Relaxed structures: Fm-3m CaSe(100) on Fm-3m CaS(100)

5 cells of CaSe(100) on 5 of CaS(100), with [03-1] along [01-3]; the film is strained by −4.0% and −4.0% in the plane and +1.3% along its normal. The learned potential PET-MAD placed the film on the substrate, for up to three pairs of terminations. DFT then relaxed up to 6 Å on each side of the interface, with the rest of the substrate held and the rest of the film rigid, and the same atoms of each slab alone.

The interface (70 Ca, 35 S and 35 Se atoms), relaxed in r2SCAN+rVV10:
140
Lattice="4.0193 8.0386 0 -8.0386 4.0193 0 0 0 51.84" pbc="T T F"
S -2.006 2.008 6.699
S -6.026 6.027 6.699
S -2.006 6.027 6.699
S 2.013 6.027 6.699
S -2.006 10.046 6.699
Ca -4.016 4.017 6.781
Ca 0.003 4.017 6.781
Ca -4.016 8.036 6.781
Ca 0.003 8.036 6.781
Ca -4.016 12.055 6.781
Ca -2.007 2.009 9.54
Ca -6.027 6.028 9.54
Ca -2.007 6.028 9.54
Ca 2.012 6.028 9.54
Ca -2.007 10.047 9.54
S 0 -0.001 9.574
S -4.019 4.019 9.574
S 0 4.019 9.574
S -4.019 8.038 9.574
S 0 8.038 9.574
Ca 0 0 12.397
S -2.01 2.01 12.397
Ca -4.019 4.019 12.397
Ca 0 4.019 12.397
S -6.029 6.029 12.397
S -2.01 6.029 12.397
S 2.01 6.029 12.397
Ca -4.019 8.039 12.397
Ca 0 8.039 12.397
S -2.01 10.048 12.397
S 0 0 15.239
Ca -2.01 2.01 15.239
S -4.019 4.019 15.239
S 0 4.019 15.239
Ca -6.029 6.029 15.239
Ca -2.01 6.029 15.239
Ca 2.01 6.029 15.239
S -4.019 8.039 15.239
S 0 8.039 15.239
Ca -2.01 10.048 15.239
Ca 0 0 18.081
S -2.01 2.01 18.081
Ca -4.019 4.019 18.081
Ca 0 4.019 18.081
S -6.029 6.029 18.081
S -2.01 6.029 18.081
S 2.01 6.029 18.081
Ca -4.019 8.039 18.081
Ca 0 8.039 18.081
S -2.01 10.048 18.081
Ca -1.992 2.019 20.93
S -4.039 4.01 20.919
S 0.002 4.019 20.907
Ca -6.037 6.047 20.93
Ca -2.002 6.008 20.93
Ca 1.987 6.021 20.93
S -4.005 8.052 20.915
S -0.008 8.055 20.918
Ca -2.005 10.046 20.923
S -4.011 12.042 20.917
S -1.967 2.006 23.729
Ca -4.057 4.046 23.693
S -2.02 5.984 23.731
S 1.964 6.044 23.742
S -6.018 6.072 23.739
Ca -3.99 8.021 23.668
Ca 3.996 8 23.674
Ca 0.025 8.07 23.689
Ca 0.002 4.013 23.788
S -2.005 10.04 23.893
Se 0.086 3.929 26.995
Ca -1.929 9.959 26.957
Se -5.508 4.71 27.092
Se -2.345 7.166 27.136
Se 0.871 9.523 27.113
Se -4.716 10.38 27.114
Ca -2.704 4.345 27.248
Ca 0.51 6.724 27.242
Ca -5.155 7.521 27.248
Ca -0.331 1.132 27.263
Se -0.317 1.124 30.14
Ca 0.088 3.927 30.126
Se -2.713 4.33 30.138
Ca -5.532 4.699 30.101
Se 0.497 6.726 30.139
Ca -2.325 7.166 30.107
Se -5.152 7.533 30.136
Ca 0.865 9.547 30.104
Se -1.922 9.956 30.114
Ca -4.711 10.354 30.106
Ca -0.315 1.11 33.111
Se 0.087 3.923 33.111
Ca -2.726 4.325 33.111
Se -5.54 4.727 33.111
Ca 0.489 6.737 33.111
Se -2.324 7.139 33.111
Ca -5.138 7.541 33.111
Se 0.891 9.55 33.111
Ca -1.922 9.952 33.111
Se -4.736 10.354 33.111
Se -0.315 1.11 36.109
Ca 0.087 3.923 36.109
Se -2.726 4.325 36.109
Ca -5.54 4.727 36.109
Se 0.489 6.737 36.109
Ca -2.324 7.139 36.109
Se -5.138 7.541 36.109
Ca 0.891 9.55 36.109
Se -1.922 9.952 36.109
Ca -4.736 10.354 36.109
Ca -0.315 1.11 39.108
Se 0.087 3.923 39.108
Ca -2.726 4.325 39.108
Se -5.54 4.727 39.108
Ca 0.489 6.737 39.108
Se -2.324 7.139 39.108
Ca -5.138 7.541 39.108
Se 0.891 9.55 39.108
Ca -1.922 9.952 39.108
Se -4.736 10.354 39.108
Se -0.312 1.111 42.078
Ca 0.092 3.925 42.118
Se -2.723 4.327 42.078
Ca -5.535 4.729 42.118
Se 0.492 6.739 42.078
Ca -2.32 7.14 42.118
Se -5.135 7.542 42.078
Ca 0.895 9.552 42.118
Se -1.919 9.954 42.078
Ca -4.731 10.356 42.118
Ca -0.31 1.112 45.009
Ca -2.721 4.327 45.009
Ca 0.494 6.739 45.009
Ca -5.133 7.543 45.009
Ca -1.917 9.954 45.009
Se 0.093 3.926 45.141
Se -5.534 4.729 45.141
Se -2.318 7.141 45.141
Se 0.897 9.553 45.141
Se -4.73 10.356 45.141

The strained slab of Fm-3m CaSe(100) alone (35 Ca and 35 Se atoms), relaxed in r2SCAN+rVV10:
70
Lattice="4.0193 8.0386 0 -8.0386 4.0193 0 0 0 32" pbc="T T F"
Se 0.091 3.924 6.973
Se -5.536 4.728 6.973
Se -2.321 7.14 6.973
Se 0.895 9.551 6.973
Se -4.732 10.355 6.973
Ca -0.311 1.111 7.102
Ca -2.723 4.326 7.102
Ca 0.493 6.738 7.102
Ca -5.135 7.542 7.102
Ca -1.919 9.953 7.102
Se -0.313 1.11 10.031
Ca 0.089 3.923 9.986
Se -2.725 4.326 10.031
Ca -5.538 4.727 9.986
Se 0.49 6.737 10.031
Ca -2.323 7.138 9.986
Se -5.137 7.541 10.031
Ca 0.893 9.55 9.986
Se -1.921 9.953 10.031
Ca -4.734 10.354 9.986
Ca -0.315 1.11 12.998
Se 0.087 3.923 12.998
Ca -2.726 4.325 12.998
Se -5.54 4.727 12.998
Ca 0.489 6.737 12.998
Se -2.324 7.139 12.998
Ca -5.138 7.541 12.998
Se 0.891 9.55 12.998
Ca -1.922 9.952 12.998
Se -4.736 10.354 12.998
Se -0.315 1.11 15.996
Ca 0.087 3.923 15.996
Se -2.726 4.325 15.996
Ca -5.54 4.727 15.996
Se 0.489 6.737 15.996
Ca -2.324 7.139 15.996
Se -5.138 7.541 15.996
Ca 0.891 9.55 15.996
Se -1.922 9.952 15.996
Ca -4.736 10.354 15.996
Ca -0.315 1.11 18.995
Se 0.087 3.923 18.995
Ca -2.726 4.325 18.995
Se -5.54 4.727 18.995
Ca 0.489 6.737 18.995
Se -2.324 7.139 18.995
Ca -5.138 7.541 18.995
Se 0.891 9.55 18.995
Ca -1.922 9.952 18.995
Se -4.736 10.354 18.995
Se -0.312 1.111 21.964
Ca 0.092 3.925 22.005
Se -2.723 4.327 21.964
Ca -5.535 4.729 22.005
Se 0.492 6.739 21.964
Ca -2.32 7.14 22.005
Se -5.135 7.542 21.964
Ca 0.895 9.552 22.005
Se -1.919 9.954 21.964
Ca -4.731 10.356 22.005
Ca -0.31 1.112 24.896
Ca -2.721 4.327 24.896
Ca 0.494 6.739 24.896
Ca -5.133 7.543 24.896
Ca -1.917 9.954 24.896
Se 0.093 3.926 25.027
Se -5.534 4.729 25.027
Se -2.318 7.141 25.027
Se 0.897 9.553 25.027
Se -4.73 10.356 25.027
